Relaxed surfaces of TaCoNi2 (I4/mmm)

Miller indices refer to the conventional cell with roughly a = 3.6 Å, c = 7.4 Å. A slab's termination, or an adsorbate's site, needn't be the most stable one. Unless it was free, the lattice is the bulk crystal's, which may come from another functional.

A (112) slab (8 Co, 16 Ni and 8 Ta atoms), relaxed in RPBE:
32
Lattice="4.5991 0 0 0 10.2782 0 0 0 21.2963" pbc="T T F"
Co 1.466 5.136 7.425
Co 1.466 10.275 7.425
Ni 3.757 1.237 7.487
Ni 3.758 3.896 7.488
Ni 3.757 6.377 7.487
Ni 3.758 9.035 7.488
Ta 1.422 2.568 7.562
Ta 1.422 7.707 7.562
Co 4.594 2.566 9.529
Ta 0.024 5.137 9.544
Co 4.594 7.705 9.529
Ta 0.024 10.276 9.544
Ni 2.301 1.293 9.607
Ni 2.303 3.846 9.606
Ni 2.301 6.432 9.607
Ni 2.303 8.985 9.606
Ni 0.86 1.277 11.689
Ni 0.858 3.863 11.69
Ni 0.86 6.416 11.689
Ni 0.858 9.002 11.69
Co 3.166 0.003 11.767
Ta 3.137 2.571 11.752
Co 3.166 5.142 11.767
Ta 3.137 7.711 11.752
Ta 1.739 0.001 13.734
Ta 1.739 5.14 13.734
Ni 4.003 1.332 13.809
Ni 4.002 3.813 13.808
Ni 4.003 6.471 13.809
Ni 4.002 8.952 13.808
Co 1.695 2.573 13.871
Co 1.695 7.712 13.871

A (112) slab with H added as an adsorbate (16 Co, 1 H, 32 Ni and 16 Ta atoms, net moment 0.9 μB), relaxed in RPBE with the first 32 atoms held:
65
Lattice="9.1982 0 0 0 10.2782 0 0 0 21.2963" pbc="T T F"
Ni 3.757 1.237 6.237
Ni 8.356 1.237 6.237
Ni 3.758 3.896 6.238
Ni 8.357 3.896 6.238
Co 1.466 5.136 6.175
Co 6.066 5.136 6.175
Ni 3.757 6.377 6.237
Ni 8.356 6.377 6.237
Ni 3.758 9.035 6.238
Ni 8.357 9.035 6.238
Co 1.466 10.275 6.175
Co 6.066 10.275 6.175
Ta 1.422 2.568 6.312
Ta 6.021 2.568 6.312
Ta 1.422 7.707 6.312
Ta 6.021 7.707 6.312
Co 4.594 2.566 8.279
Co 9.193 2.566 8.279
Ta 0.024 5.137 8.294
Ta 4.623 5.137 8.294
Co 4.594 7.705 8.279
Co 9.193 7.705 8.279
Ta 0.024 10.276 8.294
Ta 4.623 10.276 8.294
Ni 2.301 1.293 8.357
Ni 6.901 1.293 8.357
Ni 2.303 3.846 8.356
Ni 6.902 3.846 8.356
Ni 2.301 6.432 8.357
Ni 6.901 6.432 8.357
Ni 2.303 8.985 8.356
Ni 6.902 8.985 8.356
Ni 0.864 1.278 10.439
Ni 5.462 1.277 10.441
Ni 0.862 3.858 10.439
Ni 5.46 3.859 10.441
Ni 0.863 6.417 10.436
Ni 0.862 8.999 10.436
Co 3.169 -0.001 10.519
Co 7.766 0.002 10.514
Ta 3.143 2.57 10.5
Ta 7.739 2.57 10.498
Co 3.169 5.141 10.518
Co 7.766 5.139 10.514
Ni 5.456 6.417 10.455
Ta 3.134 7.708 10.487
Ta 7.744 7.709 10.498
Ni 5.454 8.997 10.455
Ta 1.726 0.007 12.472
Ta 6.355 0 12.483
Ta 1.727 5.129 12.471
Ta 6.355 5.135 12.483
Ni 4.006 1.326 12.557
Ni 8.61 1.334 12.556
Co 1.707 2.569 12.627
Co 6.295 2.569 12.619
Ni 4.005 3.813 12.558
Ni 8.609 3.805 12.557
Ni 4.015 6.471 12.575
Ni 8.619 6.474 12.557
Co 1.743 7.708 12.604
Co 6.325 7.708 12.608
Ni 4.015 8.946 12.575
Ni 8.62 8.943 12.558
H 3.204 7.708 13.518

A (112) slab with H added as an adsorbate (16 Co, 1 H, 32 Ni and 16 Ta atoms, net moment 0.8 μB), relaxed in RPBE with the first 32 atoms held:
65
Lattice="9.1982 0 0 0 10.2782 0 0 0 21.2963" pbc="T T F"
Ni 3.757 1.237 6.237
Ni 8.356 1.237 6.237
Ni 3.758 3.896 6.238
Ni 8.357 3.896 6.238
Co 1.466 5.136 6.175
Co 6.066 5.136 6.175
Ni 3.757 6.377 6.237
Ni 8.356 6.377 6.237
Ni 3.758 9.035 6.238
Ni 8.357 9.035 6.238
Co 1.466 10.275 6.175
Co 6.066 10.275 6.175
Ta 1.422 2.568 6.312
Ta 6.021 2.568 6.312
Ta 1.422 7.707 6.312
Ta 6.021 7.707 6.312
Co 4.594 2.566 8.279
Co 9.193 2.566 8.279
Ta 0.024 5.137 8.294
Ta 4.623 5.137 8.294
Co 4.594 7.705 8.279
Co 9.193 7.705 8.279
Ta 0.024 10.276 8.294
Ta 4.623 10.276 8.294
Ni 2.301 1.293 8.357
Ni 6.901 1.293 8.357
Ni 2.303 3.846 8.356
Ni 6.902 3.846 8.356
Ni 2.301 6.432 8.357
Ni 6.901 6.432 8.357
Ni 2.303 8.985 8.356
Ni 6.902 8.985 8.356
Ni 0.869 1.285 10.444
Ni 5.462 1.276 10.443
Ni 0.861 3.865 10.437
Ni 0.858 6.424 10.434
Ni 5.462 6.414 10.44
Ni 0.862 9.003 10.443
Ni 5.459 8.998 10.44
Co 3.168 0 10.516
Co 7.77 0.001 10.513
Ta 3.135 2.567 10.495
Ta 7.743 2.571 10.498
Ni 5.447 3.857 10.462
Co 3.166 5.14 10.515
Co 7.765 5.141 10.514
Ta 3.139 7.708 10.499
Ta 7.738 7.71 10.501
Ni 4.032 1.307 12.543
Ta 1.734 5.147 12.477
Ta 6.355 5.142 12.484
Ta 1.738 10.274 12.481
Ta 6.358 10.269 12.482
Ni 8.613 1.337 12.556
Co 1.71 2.561 12.59
Co 6.313 2.563 12.612
Ni 4.025 3.802 12.582
Ni 8.604 3.809 12.558
Ni 4.01 6.471 12.552
Ni 8.615 6.474 12.557
Co 1.71 7.704 12.627
Co 6.299 7.706 12.623
Ni 4.005 8.948 12.557
Ni 8.611 8.946 12.56
H 2.651 3.553 13.585

A (112) slab with N added as an adsorbate (16 Co, 1 N, 32 Ni and 16 Ta atoms, net moment 2.3 μB), relaxed in RPBE with the first 32 atoms held:
65
Lattice="9.1982 0 0 0 10.2782 0 0 0 21.2963" pbc="T T F"
Ni 3.757 1.237 6.237
Ni 8.356 1.237 6.237
Ni 3.758 3.896 6.238
Ni 8.357 3.896 6.238
Co 1.466 5.136 6.175
Co 6.066 5.136 6.175
Ni 3.757 6.377 6.237
Ni 8.356 6.377 6.237
Ni 3.758 9.035 6.238
Ni 8.357 9.035 6.238
Co 1.466 10.275 6.175
Co 6.066 10.275 6.175
Ta 1.422 2.568 6.312
Ta 6.021 2.568 6.312
Ta 1.422 7.707 6.312
Ta 6.021 7.707 6.312
Co 4.594 2.566 8.279
Co 9.193 2.566 8.279
Ta 0.024 5.137 8.294
Ta 4.623 5.137 8.294
Co 4.594 7.705 8.279
Co 9.193 7.705 8.279
Ta 0.024 10.276 8.294
Ta 4.623 10.276 8.294
Ni 2.301 1.293 8.357
Ni 6.901 1.293 8.357
Ni 2.303 3.846 8.356
Ni 6.902 3.846 8.356
Ni 2.301 6.432 8.357
Ni 6.901 6.432 8.357
Ni 2.303 8.985 8.356
Ni 6.902 8.985 8.356
Ni 0.861 1.277 10.438
Ni 5.456 1.27 10.438
Ni 0.861 3.853 10.434
Ni 5.448 3.867 10.447
Ni 0.865 6.413 10.429
Ni 5.452 6.397 10.441
Ni 0.861 8.998 10.431
Ta 3.138 2.572 10.495
Ta 7.728 2.568 10.5
Co 7.782 5.134 10.504
Co 3.168 5.152 10.535
Ta 3.146 7.711 10.497
Ta 7.749 7.695 10.479
Ni 5.476 8.99 10.465
Co 3.17 10.276 10.514
Co 7.761 10.273 10.514
Ta 1.724 0 12.484
Ta 6.332 0.035 12.499
Ni 3.985 3.785 12.549
Ta 1.722 5.122 12.473
Ni 8.656 6.445 12.528
Ni 8.608 8.946 12.52
Ni 3.988 1.328 12.561
Ni 8.603 1.324 12.551
Co 6.296 2.532 12.645
Co 1.696 2.553 12.618
Ni 8.619 3.781 12.557
Ta 6.367 5.05 12.558
Co 1.673 7.726 12.584
Ni 3.967 9.001 12.552
Ni 3.947 6.465 12.658
Co 6.358 7.841 12.672
N 5.55 6.548 13.552

A (112) slab with N added as an adsorbate (16 Co, 1 N, 32 Ni and 16 Ta atoms, net moment 1.8 μB), relaxed in RPBE with the first 32 atoms held:
65
Lattice="9.1982 0 0 0 10.2782 0 0 0 21.2963" pbc="T T F"
Ni 3.757 1.237 6.237
Ni 8.356 1.237 6.237
Ni 3.758 3.896 6.238
Ni 8.357 3.896 6.238
Co 1.466 5.136 6.175
Co 6.066 5.136 6.175
Ni 3.757 6.377 6.237
Ni 8.356 6.377 6.237
Ni 3.758 9.035 6.238
Ni 8.357 9.035 6.238
Co 1.466 10.275 6.175
Co 6.066 10.275 6.175
Ta 1.422 2.568 6.312
Ta 6.021 2.568 6.312
Ta 1.422 7.707 6.312
Ta 6.021 7.707 6.312
Co 4.594 2.566 8.279
Co 9.193 2.566 8.279
Ta 0.024 5.137 8.294
Ta 4.623 5.137 8.294
Co 4.594 7.705 8.279
Co 9.193 7.705 8.279
Ta 0.024 10.276 8.294
Ta 4.623 10.276 8.294
Ni 2.301 1.293 8.357
Ni 6.901 1.293 8.357
Ni 2.303 3.846 8.356
Ni 6.902 3.846 8.356
Ni 2.301 6.432 8.357
Ni 6.901 6.432 8.357
Ni 2.303 8.985 8.356
Ni 6.902 8.985 8.356
Ni 0.863 1.268 10.439
Ni 5.459 1.273 10.438
Ni 0.843 3.845 10.417
Ni 5.457 3.863 10.438
Ni 0.871 8.986 10.439
Ni 5.465 8.997 10.432
Co 3.171 0.004 10.507
Ta 3.136 2.574 10.493
Ta 7.736 2.561 10.499
Co 3.17 5.144 10.517
Co 7.77 5.132 10.519
Ni 0.875 6.392 10.45
Ni 5.429 6.426 10.482
Ta 3.135 7.723 10.487
Ta 7.748 7.697 10.487
Co 7.771 10.27 10.508
Ta 6.362 0.006 12.484
Ni 4.009 1.326 12.55
Ni 4.009 3.791 12.538
Ta 6.354 5.127 12.485
Ni 4.062 9.003 12.527
Ta 1.738 10.271 12.484
Ni 8.607 1.323 12.553
Co 1.699 2.516 12.634
Co 6.29 2.56 12.612
Ni 8.593 3.788 12.569
Ta 1.721 5.064 12.569
Ni 8.582 6.453 12.551
Co 6.314 7.72 12.59
Ni 8.6 8.933 12.551
Ni 4.048 6.491 12.653
Co 1.66 7.772 12.67
N 2.486 6.538 13.652
